Relaxed point defects in Ag3As2Cs7K2I6 (R-3m)

Each is one defect in a periodic cell, named by the atoms that it adds and removes. Nearby atoms may have rearranged, and its site needn't be the most stable one. Unless it was free, the lattice is the bulk crystal's, which may come from another functional.

One I vacancy (Ag9As6Cs21I17K6, net moment 1 μB), relaxed in r2SCAN+rVV10:
59
Lattice="-9.4667 -5.4656 0 9.4667 16.3967 0 0 3.6437 -23.6711" pbc="T T T"
Ag -4.769 0.894 -23.58
Ag -4.698 6.36 -23.58
Ag 0 9.144 -23.586
Ag -3.133 3.626 -23.513
Ag -1.549 6.369 -23.517
Ag 1.549 6.369 -23.517
Ag 1.585 11.869 -23.515
Ag 3.133 14.557 -23.513
Ag 7.882 17.334 -23.515
Cs 3.157 9.111 -21.8
Cs 6.31 14.577 -21.8
As -6.322 -0.002 -21.737
As -3.145 5.464 -21.737
As 0 10.935 -21.74
Cs 0 3.639 -21.239
K -3.433 1.663 -20.113
K 0 7.6 -20.126
K 3.433 12.594 -20.113
I 3.157 9.108 -18.305
I 6.31 14.573 -18.305
Cs -6.371 -0.035 -17.225
Cs -3.096 5.43 -17.225
Cs 0 10.994 -17.222
I -3.153 1.821 -15.912
I 0 7.282 -15.91
I 3.153 12.752 -15.912
Cs 0 3.64 -14.493
Cs 3.155 9.107 -14.453
Cs 6.311 14.573 -14.453
I -6.317 -0.007 -13.194
I -3.149 5.459 -13.194
I 0 10.935 -13.184
Cs -3.158 1.816 -11.834
Cs 0 7.289 -11.834
Cs 3.158 12.748 -11.834
I 0 3.64 -10.516
I 3.155 9.107 -10.498
I 6.311 14.572 -10.498
Cs -6.314 -0.004 -9.207
Cs -3.153 5.461 -9.207
Cs 0 10.93 -9.171
I -3.148 1.81 -7.806
I 0 7.3 -7.804
I 3.148 12.742 -7.806
Cs 0 3.641 -6.493
Cs 3.16 9.106 -6.468
Cs 6.306 14.571 -6.468
I -6.323 -0.008 -5.324
I -3.144 5.458 -5.324
I 0 10.933 -5.16
K -3.028 1.777 -3.326
K 0 7.396 -3.34
K 3.028 12.708 -3.326
Cs -6.307 0.005 -1.821
Cs -3.16 5.471 -1.821
As 0 3.644 -1.673
As 3.159 9.11 -1.665
As 6.308 14.575 -1.665
Cs 0 10.925 -1.585
